Relaxed point defects in InGa3Te4 (R3m)

Each is one defect in a periodic cell, named by the atoms that it adds and removes. Nearby atoms may have rearranged, and its site needn't be the most stable one. Unless it was free, the lattice is the bulk crystal's, which may come from another functional.

Te in place of one Ga atom (Ga17In6Te25, charge +1), relaxed in r2SCAN+rVV10:
48
Lattice="0 4.7816 -8.5341 0 -9.5633 -8.5341 -12.423 7.1724 0" pbc="T T T"
Ga -6.262 -1.171 -15.804
In -12.418 2.388 -15.763
Te -4.156 -2.396 -14.651
Te -0.016 -2.265 -14.515
Te -6.315 1.148 -14.463
Te -10.242 1.157 -14.497
Te -0.41 -7.131 -11.323
Te -10.519 3.697 -11.189
Te -6.272 -3.748 -11.142
Te -1.979 -3.629 -11.079
Te -7.831 -0.184 -11.064
Te -4.028 0.128 -11.135
Te -6.111 3.504 -11.113
Te -12.405 7.192 -10.895
In -4.181 -2.373 -9.879
Te -10.376 1.125 -9.938
In -8.253 4.791 -9.853
Ga -8.197 -2.504 -9.788
Ga -4.141 4.724 -9.768
Ga -2.178 -5.948 -9.744
Ga -0.066 -2.377 -9.697
Ga -6.02 1.204 -9.74
Ga -2.067 1.218 -9.716
Ga -10.31 8.41 -9.744
Ga -2.083 -5.956 -7.298
Ga -8.259 -2.472 -7.336
Ga -0.008 -2.418 -7.255
Ga -6.108 1.218 -7.298
Ga -2.095 1.226 -7.271
Ga -4.15 4.744 -7.318
Ga -10.307 8.398 -7.297
In -4.153 -2.365 -7.17
Ga -10.378 1.287 -7.172
In -8.282 4.788 -7.148
Te -8.254 -0.006 -6.197
Te -12.409 7.192 -6.118
Te -1.979 -3.652 -5.953
Te -6.098 3.52 -5.956
Te -2.173 3.564 -5.958
Te -4.115 0.136 -5.902
Te -10.464 3.582 -5.874
Te -8.293 7.301 -5.929
Te -2.193 -1.304 -2.596
Te -8.305 2.513 -2.576
Te -10.227 5.929 -2.606
Te -4.236 2.376 -2.379
In -0.024 0.001 -1.41
Ga -6.283 3.57 -1.177

Te in place of one Ga atom (Ga17In6Te25, charge -1), loosely relaxed in r2SCAN+rVV10:
48
Lattice="0 4.7816 -8.5341 0 -9.5633 -8.5341 -12.423 7.1724 0" pbc="T T T"
Ga -6.232 -1.19 -15.856
In -0.01 -4.772 -15.81
Te -4.092 -2.392 -14.773
Te -0.123 -2.295 -14.483
Te -10.309 1.102 -14.462
Te -6.29 1.048 -14.387
Te -10.523 4.041 -11.701
Te -0.238 -7.157 -11.544
Te -6.354 -3.592 -11.091
Te -2.009 -3.632 -11.127
Te -4.1 0.11 -11.074
Te -6.174 3.453 -11.034
Te -0.082 0.08 -10.883
Te -8.245 -0.083 -10.749
Ga -1.984 -6.057 -9.983
In -8.474 4.706 -9.976
Ga -12.327 4.728 -9.942
In -4.152 -2.4 -9.833
Ga -4.172 4.753 -9.819
Ga -10.342 8.373 -9.767
Ga -6.105 1.158 -9.677
Ga -2.126 1.265 -9.683
Ga -8.3 -2.539 -9.607
Te -9.92 1.593 -9.287
Ga -2.004 -6.003 -7.535
Ga -12.329 4.648 -7.459
Ga -4.15 4.724 -7.383
In -8.366 4.754 -7.255
Ga -10.315 8.378 -7.324
Ga -8.266 -2.521 -7.163
Ga -6.136 1.179 -7.231
Ga -2.091 1.209 -7.248
In -4.177 -2.379 -7.127
Ga -10.237 1.09 -6.783
Te -12.395 7.07 -6.212
Te -1.926 -3.7 -6.132
Te -6.138 3.559 -6.012
Te -2.198 3.567 -5.985
Te -8.272 7.285 -5.983
Te -8.079 -0.134 -5.893
Te -4.094 0.124 -5.859
Te -10.469 3.571 -5.801
Te -2.204 -1.288 -2.578
Te -8.272 2.558 -2.553
Te -10.255 5.938 -2.514
Te -4.246 2.402 -2.43
In -0.049 0.17 -1.461
Ga -6.275 3.634 -1.223

Te in place of one Ga atom (Ga17In6Te25, charge -3), loosely relaxed in r2SCAN+rVV10:
48
Lattice="0 4.7816 -8.5341 0 -9.5633 -8.5341 -12.423 7.1724 0" pbc="T T T"
Ga -6.249 -1.141 -15.806
In -12.421 2.578 -15.785
Te -4.145 -2.378 -14.715
Te -10.258 1.199 -14.573
Te -6.313 1.164 -14.433
Te -0.231 -2.292 -14.174
Te -0.412 -7.252 -11.759
Te -10.406 3.965 -11.721
Te -6.239 -3.684 -11.097
Te -8.082 -0.093 -11.105
Te -4.01 0.13 -11.123
Te -6.109 3.473 -11.075
Te -1.887 -3.752 -10.937
Te -0.005 -0.042 -10.766
In -8.431 4.64 -9.962
Ga -1.949 -6.198 -9.921
In -4.078 -2.374 -9.877
Ga -8.15 -2.313 -9.787
Ga -6.158 1.089 -9.841
Ga -2.012 1.243 -9.758
Ga -4.147 4.745 -9.828
Ga -10.365 8.39 -9.791
Ga -11.971 3.831 -9.633
Te -10.934 1.404 -9.089
Ga -1.933 -6.081 -7.457
Ga -6.156 1.2 -7.386
Ga -12.252 4.718 -7.352
Ga -4.188 4.786 -7.399
Ga -10.324 8.435 -7.363
Ga -8.237 -2.379 -7.331
Ga -2.114 1.257 -7.327
In -4.159 -2.356 -7.174
In -8.439 4.698 -7.225
Ga -10.5 1.326 -6.624
Te -1.92 -3.694 -6.159
Te -12.417 7.163 -6.21
Te -8.193 0.024 -6.055
Te -6.139 3.541 -6.063
Te -2.201 3.628 -6.056
Te -8.303 7.273 -6.022
Te -4.128 0.166 -5.931
Te -10.465 3.723 -5.529
Te -2.131 -1.253 -2.539
Te -8.235 2.52 -2.458
Te -10.187 5.996 -2.46
Te -4.266 2.379 -2.401
In -12.386 7.444 -1.453
Ga -6.236 3.633 -1.162

Te in place of one Ga atom (Ga17In6Te25, charge -5), loosely relaxed in r2SCAN+rVV10:
48
Lattice="0 4.7816 -8.5341 0 -9.5633 -8.5341 -12.423 7.1724 0" pbc="T T T"
In -0.078 -4.379 -15.997
Ga -6.242 -1.186 -15.767
Te -10.34 1.3 -14.698
Te -4.26 -2.399 -14.509
Te -6.331 1.194 -14.516
Te -0.331 -2.232 -14.204
Te -0.22 -7.256 -12.084
Te -10.466 4.008 -11.646
Te -8.008 -0.148 -11.239
Te -6.098 3.431 -11.065
Te -1.865 -4.023 -10.979
Te -6.146 -3.694 -10.978
Te -4 0.035 -11.017
Te -0.012 -0.063 -10.766
In -8.424 4.61 -9.969
Ga -1.746 -6.584 -9.797
In -3.857 -2.527 -9.773
Ga -8.124 -2.313 -9.827
Ga -6.189 1.052 -9.839
Ga -1.99 1.269 -9.777
Ga -4.19 4.805 -9.799
Ga -10.36 8.363 -9.809
Ga -12.066 3.627 -9.573
Te -10.835 1.278 -9.131
Ga -2.17 -5.704 -7.365
Ga -8.271 -2.333 -7.383
Ga -6.239 1.227 -7.384
Ga -2.118 1.275 -7.357
Ga -4.205 4.887 -7.371
Ga -10.385 8.48 -7.385
Ga -12.382 4.679 -7.321
In -8.445 4.731 -7.238
In -4.012 -2.381 -7.062
Ga -10.571 1.276 -6.633
Te -0.001 -0.004 -6.222
Te -2.158 3.675 -6.177
Te -6.155 3.574 -6.064
Te -8.228 0.023 -6.02
Te -4.173 0.227 -5.981
Te -8.375 7.311 -6.035
Te -1.876 -3.385 -5.627
Te -10.462 3.686 -5.59
Te -2.164 -1.183 -2.491
Te -4.283 2.34 -2.485
Te -10.111 5.938 -2.521
Te -8.204 2.508 -2.433
In -12.301 7.548 -1.662
Ga -6.159 3.569 -1.13

Te in place of one Ga atom (Ga17In6Te25, charge -2, atomic moments summing to 0.6 μB), relaxed in r2SCAN+rVV10:
48
Lattice="0 4.7816 -8.5341 0 -9.5633 -8.5341 -12.423 7.1724 0" pbc="T T T"
Ga -6.245 -1.151 -15.813
In -12.408 2.515 -15.78
Te -4.136 -2.382 -14.705
Te -10.238 1.174 -14.575
Te -6.305 1.152 -14.439
Te -0.179 -2.3 -14.255
Te -10.414 3.872 -11.679
Te -0.299 -7.162 -11.561
Te -6.257 -3.693 -11.122
Te -8.086 -0.103 -11.098
Te -4.035 0.133 -11.125
Te -6.118 3.479 -11.061
Te -1.921 -3.716 -10.974
Te -0.003 -0.067 -10.78
In -8.422 4.678 -9.961
Ga -2.05 -6.136 -9.885
In -4.122 -2.367 -9.884
Ga -8.166 -2.336 -9.798
Ga -6.173 1.094 -9.827
Ga -2.023 1.22 -9.766
Ga -4.136 4.714 -9.804
Ga -10.363 8.379 -9.797
Ga -12.096 4.074 -9.646
Te -10.891 1.559 -9.219
Ga -1.975 -6.042 -7.42
Ga -6.148 1.202 -7.375
Ga -4.155 4.767 -7.368
Ga -10.302 8.416 -7.365
Ga -8.225 -2.407 -7.342
Ga -2.098 1.249 -7.327
Ga -12.275 4.723 -7.278
In -4.156 -2.359 -7.179
In -8.41 4.723 -7.225
Ga -10.448 1.292 -6.726
Te -12.405 7.182 -6.184
Te -1.936 -3.685 -6.104
Te -8.184 -0.003 -6.064
Te -6.13 3.541 -6.056
Te -2.175 3.596 -6.02
Te -8.29 7.276 -6.006
Te -4.12 0.164 -5.94
Te -10.444 3.678 -5.575
Te -2.138 -1.269 -2.575
Te -8.25 2.517 -2.5
Te -10.196 5.971 -2.497
Te -4.267 2.352 -2.398
In -12.407 7.34 -1.44
Ga -6.253 3.625 -1.177

Ga in place of one Te atom (Ga37In12Te47, charge -1), relaxed in r2SCAN+rVV10:
96
Lattice="4.141 11.9541 -8.5341 -8.282 9.5633 8.5341 8.282 9.5633 8.5341" pbc="T T T"
In 4.121 11.971 -7.276
Te 4.124 14.477 -6.028
Te 4.144 9.699 -2.651
Te 2.171 13.083 -2.651
Te -0.002 16.858 -2.662
Te 8.28 16.851 -2.655
Te 1.978 5.916 -2.646
Te 6.108 13.09 -2.641
Te 0.013 9.567 -2.43
Te 4.132 16.705 -2.421
In 0.004 14.353 -1.398
Ga -0.011 7.115 -1.303
Ga 2.112 10.784 -1.279
Ga 4.133 14.278 -1.273
Ga -2.034 17.948 -1.293
Ga 2.029 17.946 -1.289
Ga 6.244 17.95 -1.29
Ga 8.279 21.406 1.022
Ga 2.02 3.585 1.149
Ga -0.013 7.099 1.148
Ga 10.318 17.955 1.149
Ga -0.002 21.455 1.145
Ga -2.11 10.765 1.158
Ga 2.113 10.773 1.175
Ga 6.169 10.779 1.179
Ga 4.137 14.271 1.18
Ga -2.033 17.94 1.156
Ga 2.029 17.942 1.161
Ga 6.25 17.951 1.161
In 4.141 7.176 1.321
In 0.005 14.346 1.319
In 8.282 14.348 1.324
In 4.163 21.533 1.261
Te 8.281 23.892 2.173
Te 0 9.541 2.309
Te -4.143 16.71 2.305
Te 4.138 16.714 2.315
Te -0.002 23.89 2.301
Te -1.966 5.884 2.501
Te 1.956 5.89 2.513
Te -2.183 13.068 2.523
Te -0.006 16.871 2.539
Te 8.29 16.874 2.532
Te 6.323 20.25 2.506
Te -1.979 20.254 2.496
Te 1.977 20.257 2.497
Te 10.24 20.253 2.498
Te 4.153 24.039 2.508
Te 4.14 9.701 2.565
Te 2.181 13.066 2.559
Te 6.098 13.073 2.56
Te 2.147 8.245 5.825
Te 6.127 8.253 5.821
Te -0.052 12.085 5.799
Te 8.333 12.087 5.8
Te 1.935 15.525 5.819
Te 6.341 15.521 5.814
Te -2.171 8.296 5.883
Te -1.981 15.478 5.888
Te 4.139 19.256 5.879
Te 2.166 22.644 5.881
Te 6.119 22.646 5.878
Te -4.14 11.942 6.088
Te -0.016 19.136 6.107
Te 4.148 26.276 6.096
Ga 4.14 11.943 6.577
In 0.03 9.591 7.078
Ga 4.136 9.561 7.073
Ga 2.08 13.138 7.055
Ga 6.199 13.137 7.055
In 4.141 16.708 7.082
In -4.142 16.755 7.143
In 0.001 23.912 7.145
Ga -4.146 9.505 7.231
Ga -6.254 13.152 7.232
Ga -2.026 13.151 7.233
Ga 0.003 16.682 7.233
Ga 2.107 20.34 7.247
Ga 6.175 20.341 7.243
Ga 4.145 23.844 7.237
Ga 2.039 27.52 7.233
Ga -2.113 20.353 7.261
Ga 1.991 13.182 9.541
Ga 6.288 13.184 9.541
Ga -2.023 13.148 9.684
Ga 0.006 16.666 9.685
Ga 2.109 20.329 9.695
Ga 4.141 23.837 9.686
In 4.142 16.703 9.797
Te -0.004 19.107 10.848
Te 1.964 15.449 11.028
Te 4.141 19.226 11.043
Te -1.959 15.451 11.05
Te 2.187 22.63 11.063
Te 2.165 17.86 14.412
In -0.034 19.155 15.61
